Relaxed structures from a DFT study of CH2CHCCH adsorbed on Ni/Si-terminated NiSi(010) (axes b < a < c)

They can include metastable forms and reference structures, such as a clean host or a free molecule. Learned potentials proposed many of the starting structures, and made any amorphous part.

A slab (C4H4Ni40Si40), relaxed in rev-vdW-DF2 with the first 32 atoms held:
88
Lattice="11.2008 0 0 -5.6004 10.3126 0 0 0 22.5" pbc="T T F"
Ni 1.742 0.04 6
Ni 7.342 0.04 6
Si -0.473 0.931 6
Si 5.128 0.931 6
Ni 1.058 2.618 6
Ni 6.659 2.618 6
Si 3.273 3.509 6
Si 8.873 3.509 6
Ni 1.742 5.196 6
Ni 7.343 5.196 6
Si -0.473 6.087 6
Si 5.128 6.087 6
Ni 1.058 7.774 6
Ni 6.659 7.774 6
Si -2.328 8.666 6
Si 3.273 8.666 6
Si 2.328 1.647 7.682
Si 7.928 1.647 7.682
Ni -1.058 2.538 7.682
Ni 4.542 2.538 7.682
Si 0.473 4.225 7.682
Si 6.073 4.225 7.682
Ni -1.742 5.117 7.682
Ni 3.858 5.117 7.682
Si -3.273 6.803 7.682
Si 2.328 6.803 7.682
Ni -1.058 7.695 7.682
Ni 4.542 7.695 7.682
Si 0.473 9.382 7.682
Si 6.073 9.382 7.682
Ni -1.742 10.273 7.682
Ni 3.858 10.273 7.682
Si -0.453 0.93 9.326
Ni 1.072 2.62 9.337
Si 8.849 3.522 9.322
Si -0.441 6.066 9.317
Ni 1.055 7.784 9.336
Si -2.336 8.682 9.342
Si 3.25 8.669 9.343
Ni 1.753 0.048 9.371
Ni 7.33 0.049 9.375
Si 5.116 0.932 9.369
Ni 6.634 2.63 9.359
Si 3.285 3.516 9.374
Ni 1.752 5.211 9.388
Ni 7.339 5.215 9.362
Si 5.125 6.108 9.361
Ni 6.665 7.788 9.4
Ni -1.043 7.652 10.932
Si 7.97 1.674 10.987
Ni -1.07 2.529 10.964
Si 0.462 4.178 11.007
Si 6.029 4.227 11.02
Ni -1.716 5.098 11
Ni 3.855 5.156 11.042
Ni 4.49 7.711 11.047
Si 0.447 9.364 11.037
Si 6.015 9.395 11.019
Ni 3.865 10.278 10.989
Si 2.344 1.637 11.051
Ni 4.513 2.534 11.09
Si -3.196 6.805 11.054
Si 2.281 6.873 11.092
Ni -1.703 10.27 11.085
Ni 1.708 0.051 12.53
Ni 7.358 0.125 12.481
Ni 6.698 2.663 12.521
Ni 1.729 5.216 12.495
Ni 7.358 5.2 12.523
Ni 6.695 7.829 12.508
Ni 1.043 2.639 12.577
Si -0.421 5.957 12.647
Si 5.26 6.093 12.625
Si -0.422 0.905 12.669
Si 3.182 3.511 12.681
Si 8.834 3.464 12.663
Si -2.339 8.659 12.66
Si 3.163 8.697 12.691
Si 5.208 0.965 12.752
Ni 0.95 7.87 12.754
C -0.986 8.342 14.005
C -0.426 7.026 14.139
C 4.593 0.494 14.564
H 3.494 0.579 14.565
C -0.5 9.439 14.721
H 0.069 6.739 15.076
H 5.033 1.201 15.279
H 0.382 9.289 15.358

A slab (C4H4Ni40Si40), relaxed in rev-vdW-DF2 with the first 32 atoms held:
88
Lattice="11.2008 0 0 -5.6004 10.3126 0 0 0 22.5" pbc="T T F"
Ni 1.742 0.04 6
Ni 7.342 0.04 6
Si -0.473 0.931 6
Si 5.128 0.931 6
Ni 1.058 2.618 6
Ni 6.659 2.618 6
Si 3.273 3.509 6
Si 8.873 3.509 6
Ni 1.742 5.196 6
Ni 7.343 5.196 6
Si -0.473 6.087 6
Si 5.128 6.087 6
Ni 1.058 7.774 6
Ni 6.659 7.774 6
Si -2.328 8.666 6
Si 3.273 8.666 6
Si 2.328 1.647 7.682
Si 7.928 1.647 7.682
Ni -1.058 2.538 7.682
Ni 4.542 2.538 7.682
Si 0.473 4.225 7.682
Si 6.073 4.225 7.682
Ni -1.742 5.117 7.682
Ni 3.858 5.117 7.682
Si -3.273 6.803 7.682
Si 2.328 6.803 7.682
Ni -1.058 7.695 7.682
Ni 4.542 7.695 7.682
Si 0.473 9.382 7.682
Si 6.073 9.382 7.682
Ni -1.742 10.273 7.682
Ni 3.858 10.273 7.682
Ni 7.353 0.058 9.345
Si -0.457 0.912 9.329
Ni 1.057 2.62 9.327
Si 3.264 3.524 9.344
Si -0.464 6.102 9.34
Ni 6.644 7.777 9.336
Si -2.344 8.688 9.348
Si 3.26 8.662 9.346
Ni 1.736 0.061 9.409
Si 5.136 0.949 9.355
Ni 6.669 2.634 9.402
Si 8.866 3.511 9.35
Ni 1.752 5.213 9.354
Ni 7.342 5.202 9.374
Si 5.112 6.081 9.362
Ni 1.054 7.791 9.373
Ni -1.04 2.488 10.977
Ni 4.521 2.562 11.028
Si 0.448 4.205 10.956
Si 6.042 4.239 11.049
Ni -1.701 5.131 11.023
Si -3.264 6.812 11.016
Ni -1.095 7.726 11.009
Ni 4.51 7.666 11.026
Si 6.038 9.334 11.033
Si 0.433 9.421 10.993
Ni 3.876 10.245 11.014
Ni 3.874 0.006 11.057
Si 2.301 1.726 11.079
Si 8.008 1.651 11.064
Ni 3.835 5.109 11.079
Si 2.312 6.774 11.074
Ni 1.737 0.084 12.48
Ni 7.316 0.065 12.536
Ni 7.375 5.227 12.529
Ni 1.008 7.834 12.511
Ni 6.771 2.692 12.562
Ni 1.643 5.165 12.614
Ni 6.672 7.8 12.58
Si 3.142 8.633 12.635
Si -0.397 0.826 12.692
Si 5.247 0.992 12.659
Ni 0.97 2.713 12.735
Si 3.202 3.486 12.709
Si 8.97 3.584 12.707
Si 5.243 6.05 12.691
Si -0.509 6.17 12.702
Si -2.42 8.672 12.672
C -0.662 3.581 13.878
C 0.01 4.884 13.94
C 10.218 1.159 14.483
H 9.127 1.259 14.599
C -0.232 2.456 14.596
H 0.495 5.148 14.892
H 10.592 0.382 15.162
H 0.565 2.553 15.344

A slab (C4H4Ni40Si40), relaxed in rev-vdW-DF2 with the first 32 atoms held:
88
Lattice="11.2008 0 0 -5.6004 10.3126 0 0 0 22.5" pbc="T T F"
Ni 1.742 0.04 6
Ni 7.342 0.04 6
Si -0.473 0.931 6
Si 5.128 0.931 6
Ni 1.058 2.618 6
Ni 6.659 2.618 6
Si 3.273 3.509 6
Si 8.873 3.509 6
Ni 1.742 5.196 6
Ni 7.343 5.196 6
Si -0.473 6.087 6
Si 5.128 6.087 6
Ni 1.058 7.774 6
Ni 6.659 7.774 6
Si -2.328 8.666 6
Si 3.273 8.666 6
Si 2.328 1.647 7.682
Si 7.928 1.647 7.682
Ni -1.058 2.538 7.682
Ni 4.542 2.538 7.682
Si 0.473 4.225 7.682
Si 6.073 4.225 7.682
Ni -1.742 5.117 7.682
Ni 3.858 5.117 7.682
Si -3.273 6.803 7.682
Si 2.328 6.803 7.682
Ni -1.058 7.695 7.682
Ni 4.542 7.695 7.682
Si 0.473 9.382 7.682
Si 6.073 9.382 7.682
Ni -1.742 10.273 7.682
Ni 3.858 10.273 7.682
Ni 1.731 0.04 9.337
Si 5.153 0.946 9.323
Si 3.243 3.487 9.318
Ni 1.747 5.203 9.337
Si -0.448 6.092 9.342
Si 5.139 6.107 9.341
Si -2.345 8.664 9.326
Ni 7.368 0.048 9.359
Si -0.483 0.94 9.373
Ni 1.049 2.638 9.386
Ni 6.666 2.639 9.363
Si 8.88 3.528 9.363
Ni 7.34 5.204 9.398
Ni 1.073 7.788 9.375
Ni 6.649 7.788 9.369
Si 3.288 8.665 9.37
Ni 3.847 5.075 10.932
Si 2.332 1.602 11.007
Si 7.975 1.651 11.022
Ni 4.514 2.519 11.005
Ni -1.053 2.575 11.045
Si 5.998 4.226 11.049
Ni -1.691 5.135 11.046
Si -3.218 6.817 11.017
Si 2.353 6.785 11.038
Ni -1.067 7.697 10.99
Si 0.423 9.409 10.984
Si 6.056 9.371 11.049
Ni -1.734 10.268 10.965
Si 0.517 4.294 11.089
Ni 4.504 7.689 11.088
Ni 3.889 10.272 11.087
Ni 7.301 0.083 12.517
Ni 1.071 2.642 12.498
Ni 6.642 2.623 12.519
Ni 7.306 5.248 12.508
Ni 6.691 7.786 12.53
Ni 1.04 7.864 12.479
Ni 1.753 0.06 12.578
Si 8.742 3.512 12.634
Si -0.383 0.937 12.681
Si 5.165 0.885 12.665
Si 3.221 3.383 12.65
Si -0.365 6.12 12.689
Si 5.139 6.08 12.66
Si -2.38 8.639 12.671
Ni 1.844 5.292 12.755
Si 3.193 8.701 12.751
C 3.788 5.768 14.007
C 3.224 4.454 14.14
C 3.813 8.233 14.562
H 4.913 8.316 14.552
C 3.307 6.865 14.726
H 2.725 4.169 15.075
H 3.382 8.943 15.28
H 2.426 6.719 15.364
